Relaxed surfaces of Mg4ZnSe5 (R3m)

Miller indices refer to the conventional cell with roughly a = 4.2 Å, c = 51.6 Å. A slab's termination, or an adsorbate's site, needn't be the most stable one. Unless it was free, the lattice is the bulk crystal's, which may come from another functional.

A (11-20) slab (20 Mg, 25 Se and 5 Zn atoms), relaxed in r2SCAN+rVV10:
50
Lattice="7.1816 0 0 2.3939 16.9885 0 0 0 22.6126" pbc="T T F"
Se 4.752 0.89 6.963
Se 2.346 4.351 6.993
Se 4.788 10.941 6.982
Se 2.38 14.411 6.962
Se 7.211 7.494 7.192
Mg 4.557 3.319 7.492
Mg 4.577 13.371 7.49
Mg 9.345 16.836 7.477
Mg 6.986 9.95 7.567
Zn 2.145 6.57 7.784
Mg 3.669 0.077 9.121
Mg 1.259 3.509 9.136
Mg 8.483 13.642 9.135
Se 1.255 0.937 9.204
Se 6.034 4.359 9.242
Zn 6.086 6.818 9.241
Mg 3.705 10.17 9.152
Se 8.495 11.072 9.232
Se 6.063 14.49 9.2
Se 3.7 7.593 9.316
Mg 0.068 0.068 11.306
Se 4.813 0.897 11.306
Mg 4.828 3.476 11.306
Se 2.409 4.335 11.306
Zn 2.456 6.798 11.306
Se 7.262 7.588 11.306
Mg 7.294 10.178 11.306
Se 4.873 11.034 11.306
Mg 4.883 13.619 11.306
Se 2.456 14.478 11.306
Se 3.7 7.593 13.296
Se 1.255 0.937 13.409
Se 6.034 4.359 13.371
Zn 6.086 6.818 13.371
Se 8.495 11.072 13.381
Se 6.063 14.49 13.412
Mg 3.669 0.077 13.492
Mg 1.259 3.509 13.477
Mg 3.705 10.17 13.46
Mg 8.483 13.642 13.478
Zn 2.145 6.57 14.828
Mg 6.986 9.95 15.045
Mg 4.557 3.319 15.121
Mg 4.577 13.371 15.123
Mg 9.345 16.836 15.136
Se 7.211 7.494 15.42
Se 4.752 0.89 15.649
Se 2.346 4.351 15.62
Se 4.788 10.941 15.63
Se 2.38 14.411 15.651

A (0 1 -1 20) slab (20 Mg, 25 Se and 5 Zn atoms), relaxed in r2SCAN+rVV10 with the first 10 atoms held:
50
Lattice="4.1463 0 0 0 29.3543 0 0 0 22.7958" pbc="T T F"
Mg 2.073 2.913 11.334
Se 0 27.851 11.316
Se 0 4.4 11.362
Mg 2.073 8.813 11.375
Se 0 10.303 11.407
Mg 2.073 14.715 11.42
Zn 2.073 26.44 11.396
Se 0 16.206 11.453
Mg 2.073 20.619 11.467
Se 0 22.096 11.48
Se 0 10.438 7.058
Se 0 16.346 7.09
Se 0 22.227 7.128
Se 0 28.129 7.108
Se 0 4.196 7.172
Mg 2.073 9.187 7.577
Mg 2.073 15.09 7.598
Mg 2.073 20.976 7.645
Mg 2.073 26.912 7.717
Zn 2.073 3.131 7.789
Mg 0 5.784 9.185
Mg 0 11.745 9.241
Zn 0 29.27 9.239
Se 2.073 1.3 9.348
Se 2.073 7.306 9.257
Se 2.073 13.247 9.32
Mg 0 17.638 9.282
Mg 0 23.535 9.312
Se 2.073 19.14 9.377
Se 2.073 25.029 9.389
Se 2.073 1.433 13.434
Se 2.073 24.938 13.352
Mg 0 5.808 13.547
Se 2.073 7.311 13.452
Se 2.073 13.207 13.496
Zn 0 23.559 13.455
Mg 0 29.29 13.494
Mg 0 11.711 13.598
Se 2.073 19.192 13.591
Mg 0 17.665 13.655
Zn 2.073 21.164 14.97
Mg 2.073 26.734 15.13
Mg 2.073 3.241 15.188
Mg 2.073 9.119 15.211
Mg 2.073 15.035 15.236
Se 0 22.271 15.533
Se 0 4.492 15.722
Se 0 27.969 15.671
Se 0 10.364 15.753
Se 0 16.275 15.776

A (11-23) slab (20 Mg, 25 Se and 5 Zn atoms), relaxed in r2SCAN+rVV10 with the first 18 atoms held:
50
Lattice="7.1816 0 0 -1.1969 17.1146 0 0 0 24.3132" pbc="T T F"
Mg 5.985 16.114 10.456
Se 3.591 16.997 10.564
Mg 4.788 2.429 10.875
Se 2.394 3.288 10.98
Zn 2.394 5.716 11.276
Se 0 6.462 11.367
Mg 0 9.014 11.678
Se 4.788 9.891 11.785
Mg 4.788 12.436 12.096
Se 2.394 13.318 12.203
Mg 2.394 15.863 12.514
Se 0 16.746 12.622
Mg 1.197 2.178 12.933
Se 5.985 3.037 13.037
Zn 5.985 5.465 13.334
Se 3.591 6.211 13.425
Mg 3.591 8.763 13.736
Se 1.197 9.64 13.843
Se -0.112 6.858 7.206
Se 4.61 10.341 7.444
Mg -0.4 9.29 7.918
Se 2.281 13.755 7.889
Zn 1.903 6.785 8.201
Se 1.071 0 8.348
Mg 4.493 12.714 8.268
Se 5.849 3.397 8.735
Mg 2.101 16.094 8.747
Mg 0.866 2.313 9.201
Zn 6.189 5.665 9.262
Se 3.763 6.77 9.49
Mg 3.631 9.386 9.586
Se 1.183 10.123 9.676
Mg 1.229 12.732 9.973
Se 5.986 13.54 10.11
Se 6.002 13.093 14.243
Mg 1.225 12.216 14.274
Se 3.614 16.556 14.631
Mg 6.008 15.663 14.712
Zn 1.964 5.059 14.829
Se 2.374 2.745 15.125
Mg 4.881 2.027 15.246
Mg -0.315 8.389 15.413
Se -0.128 5.913 15.466
Mg 4.519 11.801 15.836
Se 4.652 9.317 15.986
Mg 2.188 15.281 16.278
Se 2.336 12.777 16.471
Mg 0.76 1.53 16.815
Se -0.036 16.154 16.897
Se 5.836 2.509 17.416

A (0 1 -1 11) slab (32 Mg, 40 Se and 8 Zn atoms), relaxed in r2SCAN+rVV10 with the first 28 atoms held:
80
Lattice="8.2926 0 0 2.0732 21.4933 0 0 0 25.6729" pbc="T T F"
Mg 4.146 14.898 11.069
Mg 8.293 14.898 11.069
Se 4.146 7.209 11.168
Se 8.293 7.209 11.168
Mg 2.073 5.778 11.573
Mg 6.219 5.778 11.573
Se 4.146 19.779 11.824
Se 8.293 19.779 11.824
Mg 2.073 18.362 12.24
Mg 6.219 18.362 12.24
Se 2.073 10.671 12.337
Se 6.219 10.671 12.337
Mg 4.146 9.236 12.739
Mg 8.293 9.236 12.739
Se 4.146 1.546 12.836
Se 8.293 1.546 12.836
Zn 2.073 0.219 13.322
Zn 6.219 0.219 13.322
Se 4.146 14.134 13.506
Se 8.293 14.134 13.506
Mg 2.073 12.698 13.908
Mg 6.219 12.698 13.908
Se 2.073 5.009 14.006
Se 6.219 5.009 14.006
Mg 4.146 3.578 14.411
Mg 8.293 3.578 14.411
Se 2.073 17.579 14.662
Se 6.219 17.579 14.662
Se 8.289 5.864 7.083
Se 4.137 18.55 7.673
Se 8.302 18.552 7.672
Se 2.035 9.521 8.183
Se 6.258 9.524 8.184
Zn 1.394 4.625 8.396
Zn 6.892 4.624 8.396
Mg 2.072 17.51 8.512
Mg 6.22 17.549 8.521
Se 4.146 0.441 8.683
Se 8.293 0.547 8.714
Mg 8.292 8.26 8.779
Mg 4.147 8.706 9.061
Mg 4.123 20.569 9.232
Mg 8.316 20.57 9.231
Se 8.294 13.053 9.414
Se 4.146 12.955 9.502
Mg 2.028 11.627 9.686
Mg 6.265 11.63 9.685
Se 2.123 3.571 10.256
Se 6.167 3.57 10.257
Zn 4.145 1.929 10.423
Zn 8.292 2.036 10.479
Se 2.075 16.338 10.76
Se 6.218 16.341 10.755
Mg 4.17 16.174 15.121
Mg 8.269 16.176 15.121
Se 4.147 8.312 15.19
Se 8.292 8.341 15.172
Zn 2.073 19.775 15.425
Se 4.129 20.877 15.554
Se 8.31 20.876 15.554
Mg 2.053 6.924 15.726
Mg 6.24 6.923 15.725
Mg 4.148 10.536 16.222
Mg 8.291 10.546 16.237
Zn 6.219 19.675 16.242
Se 2.077 11.899 16.487
Se 6.216 11.905 16.489
Se 4.147 2.904 16.865
Se 8.293 2.443 17.059
Mg 2.384 1.103 17.387
Mg 5.908 1.102 17.388
Mg 2.076 14.28 17.421
Mg 6.217 14.291 17.421
Se 4.142 15.567 17.628
Se 8.297 15.56 17.626
Mg 8.293 4.794 17.968
Mg 4.146 5.119 18
Se 1.988 6.31 18.186
Se 6.304 6.309 18.185
Se 6.219 20.942 18.43
